Relaxed structures: P6/mmm LaGa2(0001) on Pnma BaBr2(001)

8 cells of LaGa2(0001) on 3 of BaBr2(001), with [11-20] along [100]; the film is strained by −0.1% and −3.8% in the plane and +2.1% along its normal. The learned potential PET-MAD placed the film on the substrate, for up to three pairs of terminations. DFT then relaxed up to 6 Å on each side of the interface, with the rest of the substrate held and the rest of the film rigid, and the same atoms of each slab alone.

The interface (24 Ba, 48 Br, 48 Ga and 24 La atoms), relaxed in r2SCAN+rVV10:
144
Lattice="0 8.2412 0 -14.8176 0 0 0 0 46.08" pbc="T T F"
Br -11.117 8.108 7.139
Br -6.178 8.108 7.139
Br -1.239 8.108 7.139
Br -13.59 2.95 7.91
Br -8.65 2.95 7.91
Br -3.711 2.95 7.91
Ba -13.588 6.218 7.896
Ba -8.649 6.218 7.896
Ba -3.71 6.218 7.896
Br -11.117 5.208 9.598
Br -6.177 5.208 9.598
Br -1.238 5.208 9.598
Ba -11.126 2.001 9.876
Ba -6.186 2.001 9.876
Ba -1.247 2.001 9.876
Br -13.588 8 10.571
Br -8.649 8 10.571
Br -3.71 8 10.571
Br -13.583 3.889 12.121
Br -8.644 3.889 12.121
Br -3.704 3.889 12.121
Ba -11.113 6.171 12.636
Ba -6.174 6.171 12.636
Ba -1.235 6.171 12.636
Br -11.113 1.186 13.121
Br -6.174 1.186 13.121
Br -1.235 1.186 13.121
Br -13.583 7.056 14.506
Br -8.644 7.056 14.506
Br -3.704 7.056 14.506
Ba -13.583 2.07 14.991
Ba -8.644 2.07 14.991
Ba -3.704 2.07 14.991
Br -11.113 4.352 15.507
Br -6.174 4.352 15.507
Br -1.235 4.352 15.507
Br -11.113 0.231 17.083
Br -6.174 0.231 17.083
Br -1.235 0.231 17.083
Ba -13.583 6.19 17.598
Ba -8.644 6.19 17.598
Ba -3.704 6.19 17.598
Br -13.583 2.935 18.083
Br -8.644 2.935 18.083
Br -3.704 2.935 18.083
Br -11.113 5.306 19.468
Br -6.174 5.306 19.468
Br -1.235 5.306 19.468
Ba -11.113 2.051 19.953
Ba -6.174 2.051 19.953
Ba -1.235 2.051 19.953
Br -13.583 8.01 20.469
Br -8.644 8.01 20.469
Br -3.704 8.01 20.469
Br -3.702 3.925 21.948
Br -13.586 4.082 21.961
Br -8.638 4.085 21.974
Ba -11.113 6.32 22.44
Ba -6.125 6.14 22.685
Ba -1.275 6.141 22.677
Br -6.364 1.06 23.002
Br -1.044 1.06 22.999
Br -11.116 1.156 22.99
Ba -3.703 1.897 24.547
Ba -13.429 2.422 24.754
Ba -8.808 2.412 24.763
Br -3.697 6.878 24.767
Br -11.123 4.747 25.129
Br -6.032 4.004 25.62
Br -1.378 4.002 25.609
Br -13.65 7.527 25.665
Br -8.576 7.519 25.658
La -11.107 7.805 27.824
La -7.332 1.543 27.931
La -0.061 1.546 27.93
La -3.696 7.738 27.923
La -11.114 3.594 27.976
La -3.699 3.603 27.956
La -14.79 5.643 27.952
La -7.416 5.656 27.958
Ga -12.329 1.54 30.017
Ga -8.622 3.614 30.042
Ga -1.22 3.611 30.024
Ga -12.328 5.688 29.972
Ga -9.884 5.692 30.017
Ga -4.914 5.675 30.04
Ga -8.626 7.738 30.036
Ga -1.201 7.735 30.02
Ga -9.878 1.539 30.071
Ga -4.919 1.553 30.054
Ga -2.476 1.551 30.128
Ga -13.592 3.609 30.129
Ga -6.176 3.614 30.078
Ga -2.463 5.675 30.115
Ga -13.578 7.737 30.095
Ga -6.185 7.734 30.081
La -14.799 1.552 32.343
La -7.41 1.558 32.339
La -11.099 3.613 32.332
La -3.7 3.611 32.348
La -7.393 5.669 32.345
La -11.108 7.738 32.338
La -3.695 7.74 32.338
La -14.809 5.675 32.35
Ga -12.326 1.558 34.592
Ga -9.882 1.556 34.594
Ga -4.917 1.558 34.592
Ga -2.473 1.556 34.594
Ga -13.586 3.616 34.594
Ga -8.622 3.618 34.592
Ga -6.177 3.616 34.594
Ga -1.213 3.618 34.592
Ga -12.326 5.678 34.592
Ga -9.882 5.676 34.594
Ga -4.917 5.678 34.592
Ga -2.473 5.676 34.594
Ga -13.586 7.736 34.594
Ga -8.622 7.738 34.592
Ga -6.177 7.736 34.594
Ga -1.213 7.738 34.592
La -14.802 1.557 36.805
La -7.393 1.557 36.805
La -11.098 3.617 36.805
La -3.689 3.617 36.805
La -14.802 5.677 36.805
La -7.393 5.677 36.805
La -11.098 7.738 36.805
La -3.689 7.738 36.805
Ga -12.325 1.547 38.809
Ga -9.881 1.548 38.811
Ga -4.916 1.547 38.809
Ga -2.472 1.548 38.811
Ga -13.585 3.608 38.811
Ga -8.62 3.608 38.809
Ga -6.177 3.608 38.811
Ga -1.212 3.608 38.809
Ga -12.325 5.668 38.809
Ga -9.881 5.668 38.811
Ga -4.916 5.668 38.809
Ga -2.472 5.668 38.811
Ga -13.585 7.729 38.811
Ga -8.62 7.728 38.809
Ga -6.177 7.729 38.811
Ga -1.212 7.728 38.809

The strained slab of P6/mmm LaGa2(0001) alone (48 Ga and 24 La atoms), relaxed in r2SCAN+rVV10:
72
Lattice="0 8.2412 0 -14.8176 0 0 0 0 24" pbc="T T F"
La -14.764 1.622 6.45
La -7.355 1.621 6.449
La -11.06 3.682 6.449
La -3.649 3.682 6.449
La -14.765 5.741 6.45
La -7.355 5.742 6.449
La -11.059 7.802 6.449
La -3.65 7.802 6.45
Ga -12.292 1.621 8.507
Ga -4.883 1.621 8.509
Ga -8.587 3.681 8.506
Ga -1.177 3.681 8.509
Ga -12.291 5.741 8.506
Ga -4.883 5.741 8.508
Ga -8.588 7.802 8.507
Ga -1.178 7.801 8.509
Ga -9.845 1.621 8.692
Ga -2.436 1.621 8.689
Ga -13.548 3.681 8.694
Ga -6.14 3.681 8.69
Ga -9.845 5.741 8.694
Ga -2.436 5.741 8.69
Ga -13.549 7.802 8.691
Ga -6.141 7.802 8.688
La -14.782 1.621 10.914
La -7.372 1.621 10.914
La -11.077 3.681 10.914
La -3.668 3.681 10.914
La -14.782 5.742 10.914
La -7.372 5.742 10.914
La -11.076 7.802 10.914
La -3.668 7.802 10.914
Ga -12.3 1.622 13.173
Ga -9.855 1.62 13.174
Ga -4.891 1.622 13.173
Ga -2.446 1.62 13.174
Ga -13.559 3.68 13.174
Ga -8.595 3.682 13.173
Ga -6.151 3.68 13.174
Ga -1.186 3.682 13.173
Ga -12.3 5.742 13.173
Ga -9.855 5.74 13.174
Ga -4.891 5.742 13.173
Ga -2.446 5.74 13.174
Ga -13.559 7.801 13.174
Ga -8.595 7.803 13.173
Ga -6.151 7.801 13.174
Ga -1.186 7.803 13.173
La -14.776 1.621 15.385
La -7.367 1.621 15.385
La -11.071 3.681 15.385
La -3.662 3.681 15.385
La -14.776 5.742 15.385
La -7.367 5.742 15.385
La -11.071 7.802 15.385
La -3.662 7.802 15.385
Ga -12.298 1.612 17.39
Ga -9.855 1.612 17.391
Ga -4.889 1.612 17.39
Ga -2.446 1.612 17.391
Ga -13.559 3.672 17.391
Ga -8.594 3.672 17.39
Ga -6.15 3.672 17.391
Ga -1.185 3.672 17.39
Ga -12.298 5.732 17.39
Ga -9.855 5.732 17.391
Ga -4.889 5.732 17.39
Ga -2.446 5.732 17.391
Ga -13.559 7.793 17.391
Ga -8.594 7.793 17.39
Ga -6.15 7.793 17.391
Ga -1.185 7.793 17.39

The interface (24 Ba, 48 Br, 48 Ga and 24 La atoms), relaxed in r2SCAN+rVV10:
144
Lattice="0 8.2412 0 -14.8176 0 0 0 0 44.8" pbc="T T F"
Br -11.117 8.108 6.575
Br -6.178 8.108 6.575
Br -1.239 8.108 6.575
Br -13.59 2.95 7.346
Br -8.65 2.95 7.346
Br -3.711 2.95 7.346
Ba -13.588 6.218 7.332
Ba -8.649 6.218 7.332
Ba -3.71 6.218 7.332
Br -11.117 5.208 9.034
Br -6.177 5.208 9.034
Br -1.238 5.208 9.034
Ba -11.126 2.001 9.312
Ba -6.186 2.001 9.312
Ba -1.247 2.001 9.312
Br -13.588 8 10.007
Br -8.649 8 10.007
Br -3.71 8 10.007
Br -13.583 3.889 11.556
Br -8.644 3.889 11.556
Br -3.704 3.889 11.556
Ba -11.113 6.171 12.072
Ba -6.174 6.171 12.072
Ba -1.235 6.171 12.072
Br -11.113 1.186 12.557
Br -6.174 1.186 12.557
Br -1.235 1.186 12.557
Br -13.583 7.056 13.942
Br -8.644 7.056 13.942
Br -3.704 7.056 13.942
Ba -13.583 2.07 14.427
Ba -8.644 2.07 14.427
Ba -3.704 2.07 14.427
Br -11.113 4.352 14.942
Br -6.174 4.352 14.942
Br -1.235 4.352 14.942
Br -11.113 0.231 16.518
Br -6.174 0.231 16.518
Br -1.235 0.231 16.518
Ba -13.583 6.19 17.034
Ba -8.644 6.19 17.034
Ba -3.704 6.19 17.034
Br -13.583 2.935 17.519
Br -8.644 2.935 17.519
Br -3.704 2.935 17.519
Br -11.113 5.306 18.904
Br -6.174 5.306 18.904
Br -1.235 5.306 18.904
Ba -11.113 2.051 19.389
Ba -6.174 2.051 19.389
Ba -1.235 2.051 19.389
Br -13.583 8.01 19.904
Br -8.644 8.01 19.904
Br -3.704 8.01 19.904
Br -3.725 3.808 21.369
Br -13.535 3.924 21.449
Br -8.653 3.88 21.466
Ba -1.272 6.128 22.039
Ba -11.097 6.188 22.039
Ba -6.158 6.176 22.008
Br -6.21 1.109 22.441
Br -1.179 1.062 22.429
Br -11.125 1.105 22.494
Br -3.704 6.984 23.945
Br -8.637 6.978 24.112
Ba -3.705 1.974 24.192
Ba -13.594 2.113 24.227
Ba -8.61 2.015 24.278
Br -13.691 7.008 24.343
Br -1.311 4.075 24.531
Br -6.064 4.182 24.637
Br -11.059 4.205 24.651
Ga -14.098 6.847 27.149
Ga -5.485 4.769 27.24
Ga -5.464 0.664 27.321
Ga -10.415 4.746 27.261
Ga -1.771 6.849 27.331
Ga -9.172 6.861 27.261
Ga -10.425 0.689 27.352
Ga -3.005 4.783 27.441
Ga -6.7 6.874 27.39
Ga -12.846 0.683 27.524
Ga -3.008 0.661 27.466
Ga -6.728 2.671 27.537
Ga -1.744 2.705 27.479
Ga -12.896 4.752 27.506
Ga -14.105 2.712 27.586
Ga -9.173 2.688 27.599
La -0.514 0.61 29.429
La -4.256 2.72 29.42
La -7.941 4.804 29.385
La -0.55 4.812 29.436
La -11.62 6.826 29.368
La -4.254 6.853 29.406
La -7.957 0.593 29.472
La -11.611 2.727 29.506
Ga -12.866 0.653 31.754
Ga -10.422 0.651 31.755
Ga -5.458 0.653 31.754
Ga -3.013 0.651 31.755
Ga -14.126 2.711 31.755
Ga -9.162 2.713 31.754
Ga -6.718 2.711 31.755
Ga -1.753 2.713 31.754
Ga -12.866 4.773 31.754
Ga -10.422 4.771 31.755
Ga -5.458 4.773 31.754
Ga -3.013 4.771 31.755
Ga -14.126 6.832 31.755
Ga -9.162 6.834 31.754
Ga -6.718 6.832 31.755
Ga -1.753 6.834 31.754
La -7.934 0.654 33.96
La -0.525 0.654 33.96
La -11.639 2.714 33.96
La -4.23 2.714 33.96
La -7.934 4.774 33.96
La -0.525 4.774 33.96
La -11.639 6.835 33.96
La -4.23 6.835 33.96
Ga -12.868 0.65 36.293
Ga -10.422 0.65 36.337
Ga -5.459 0.65 36.293
Ga -3.013 0.65 36.337
Ga -14.126 2.71 36.337
Ga -9.164 2.71 36.293
Ga -6.717 2.71 36.337
Ga -1.755 2.71 36.293
Ga -12.868 4.77 36.293
Ga -10.422 4.771 36.337
Ga -5.459 4.77 36.293
Ga -3.013 4.771 36.337
Ga -14.126 6.831 36.337
Ga -9.164 6.831 36.293
Ga -6.717 6.831 36.337
Ga -1.755 6.831 36.293
La -7.946 0.654 38.309
La -0.537 0.654 38.309
La -11.651 2.714 38.309
La -4.242 2.714 38.309
La -7.946 4.774 38.309
La -0.537 4.774 38.309
La -11.651 6.835 38.309
La -4.242 6.835 38.309

The strained slab of P6/mmm LaGa2(0001) alone (48 Ga and 24 La atoms), relaxed in r2SCAN+rVV10:
72
Lattice="0 8.2412 0 -14.8176 0 0 0 0 24" pbc="T T F"
Ga -12.876 0.651 6.498
Ga -10.412 0.651 6.498
Ga -5.467 0.651 6.498
Ga -3.003 0.651 6.498
Ga -14.116 2.711 6.498
Ga -9.171 2.711 6.498
Ga -6.707 2.711 6.498
Ga -1.762 2.711 6.498
Ga -12.876 4.771 6.498
Ga -10.412 4.771 6.498
Ga -5.467 4.771 6.498
Ga -3.003 4.771 6.498
Ga -14.116 6.832 6.498
Ga -9.171 6.832 6.498
Ga -6.707 6.832 6.498
Ga -1.762 6.832 6.498
La -7.939 0.651 8.489
La -0.531 0.651 8.489
La -11.644 2.711 8.489
La -4.235 2.711 8.489
La -7.939 4.772 8.489
La -0.531 4.772 8.489
La -11.644 6.832 8.489
La -4.235 6.832 8.489
Ga -10.422 0.65 10.842
Ga -3.014 0.65 10.842
Ga -12.867 0.652 10.841
Ga -5.458 0.652 10.841
Ga -14.127 2.71 10.842
Ga -9.162 2.712 10.841
Ga -6.718 2.71 10.842
Ga -1.754 2.712 10.841
Ga -12.867 4.772 10.841
Ga -10.422 4.77 10.842
Ga -5.458 4.772 10.841
Ga -3.014 4.77 10.842
Ga -14.127 6.831 10.842
Ga -9.162 6.833 10.841
Ga -6.718 6.831 10.842
Ga -1.754 6.833 10.841
La -7.934 0.652 13.047
La -0.526 0.652 13.047
La -11.639 2.713 13.047
La -4.23 2.713 13.047
La -7.934 4.773 13.047
La -0.526 4.773 13.047
La -11.639 6.833 13.047
La -4.23 6.833 13.047
Ga -12.868 0.649 15.38
Ga -10.422 0.649 15.424
Ga -5.459 0.649 15.38
Ga -3.013 0.649 15.424
Ga -14.126 2.709 15.424
Ga -9.164 2.709 15.38
Ga -6.718 2.709 15.424
Ga -1.755 2.709 15.38
Ga -12.868 4.769 15.38
Ga -10.422 4.769 15.424
Ga -5.459 4.769 15.38
Ga -3.013 4.769 15.424
Ga -14.126 6.83 15.424
Ga -9.164 6.829 15.38
Ga -6.718 6.83 15.424
Ga -1.755 6.829 15.38
La -7.946 0.653 17.396
La -0.538 0.653 17.396
La -11.651 2.713 17.396
La -4.242 2.713 17.396
La -7.946 4.773 17.396
La -0.538 4.773 17.396
La -11.651 6.834 17.396
La -4.242 6.834 17.396
